Relaxed crystal structures

Tl4Au6Se5 (P31m), relaxed in r2SCAN:
{"group": "P31m", "cell": {"a": 10.164, "c": 4.894}, "sites": [["Tl", "1a", 0, 0, 0], ["Tl", "3c", 0.4229, 0, 0.4856], ["Au", "6d", 0.1761, 0.7325, 0.8641], ["Se", "2b", "1/3", "2/3", 0.1476], ["Se", "3c", 0.7675, 0, 0.5769]]}

Tl4Au6Se5 (P-62c), relaxed in r2SCAN:
{"group": "P-62c", "cell": {"a": 9.794, "c": 10.103}, "sites": [["Tl", "2a", 0, 0, 0], ["Tl", "6h", 0.4074, 0.0276, 0.25], ["Au", "12i", 0.2866, 0.4393, 0.0829], ["Se", "4f", "1/3", "2/3", 0.9469], ["Se", "6h", 0.2293, 0.2364, 0.25]]}

Tl4Au6Se5 (P31m), relaxed in r2SCANh:
{"group": "P31m", "cell": {"a": 10.139, "c": 4.957}, "sites": [["Tl", "1a", 0, 0, 0], ["Tl", "3c", 0.4242, 0, 0.4857], ["Au", "6d", 0.1761, 0.7314, 0.8706], ["Se", "2b", "1/3", "2/3", 0.1522], ["Se", "3c", 0.7653, 0, 0.5859]]}

Tl4Au6Se5 (P-62c), relaxed in r2SCANh:
{"group": "P-62c", "cell": {"a": 9.82, "c": 10.118}, "sites": [["Tl", "2a", 0, 0, 0], ["Tl", "6h", 0.4082, 0.0334, 0.25], ["Au", "12i", 0.2859, 0.4409, 0.0842], ["Se", "4f", "1/3", "2/3", 0.9481], ["Se", "6h", 0.2284, 0.2385, 0.25]]}

Bi3AuSe2 (P-3m1), relaxed in r2SCAN:
{"group": "P-3m1", "cell": {"a": 4.162, "c": 22.85}, "sites": [["Bi", "2c", 0, 0, 0.1344], ["Bi", "2d", "1/3", "2/3", 0.3079], ["Bi", "2d", "1/3", "2/3", 0.5549], ["Au", "2c", 0, 0, 0.3772], ["Se", "2d", "1/3", "2/3", 0.0661], ["Se", "2d", "1/3", "2/3", 0.7813]]}

Bi3AuSe2 (P-3m1), relaxed in r2SCAN:
{"group": "P-3m1", "cell": {"a": 4.25, "c": 10.91}, "sites": [["Au", "1a", 0, 0, 0], ["Bi", "2d", "1/3", "2/3", 0.1292], ["Se", "2d", "1/3", "2/3", 0.6537], ["Bi", "1b", 0, 0, 0.5]]}

CsAuSe2 (P4/mbm), relaxed in r2SCAN:
{"group": "P4/mbm", "cell": {"a": 8.371, "c": 3.759}, "sites": [["Cs", "2a", 0, 0, 0], ["Au", "2d", 0, 0.5, 0], ["Se", "4h", 0.1387, 0.6387, 0.5]]}

Cs4Au4Se7 (Pmc21), no spin, relaxed in r2SCAN:
{"group": "Pmc2_1", "cell": {"a": 14.803, "b": 8.303, "c": 8.394}, "sites": [["Cs", "4c", 0.1262, 0.7471, 0.0032], ["Cs", "4c", 0.3755, 0.7565, 0], ["Au", "4c", 0.121, 0.2523, 0.0066], ["Au", "4c", 0.3716, 0.2484, 0.996], ["Se", "2a", 0, 0.3859, 0.1483], ["Se", "4c", 0.2532, 0.3943, 0.1453], ["Se", "4c", 0.2427, 0.1089, 0.8571], ["Se", "2b", 0.5, 0.3857, 0.134], ["Se", "2b", 0.5, 0.1114, 0.8568]]}

Y5AuSe4 (I4/m), relaxed in r2SCAN:
{"group": "I4/m", "cell": {"a": 9.175, "c": 5.828}, "sites": [["Y", "2a", 0, 0, 0], ["Y", "8h", 0.2061, 0.4006, 0], ["Au", "2b", 0, 0, 0.5], ["Se", "8h", 0.096, 0.6958, 0]]}

AuSn3Se2 (P4/nmm), relaxed in r2SCAN:
{"group": "P4/nmm", "origin": 2, "cell": {"a": 4.279, "c": 18.915}, "sites": [["Au", "2a", 0.75, 0.25, 0], ["Sn", "2c", 0.25, 0.25, 0.091], ["Se", "2c", 0.25, 0.25, 0.2666], ["Sn", "2c", 0.25, 0.25, 0.4096], ["Se", "2c", 0.25, 0.25, 0.6073], ["Sn", "2c", 0.25, 0.25, 0.7508]]}
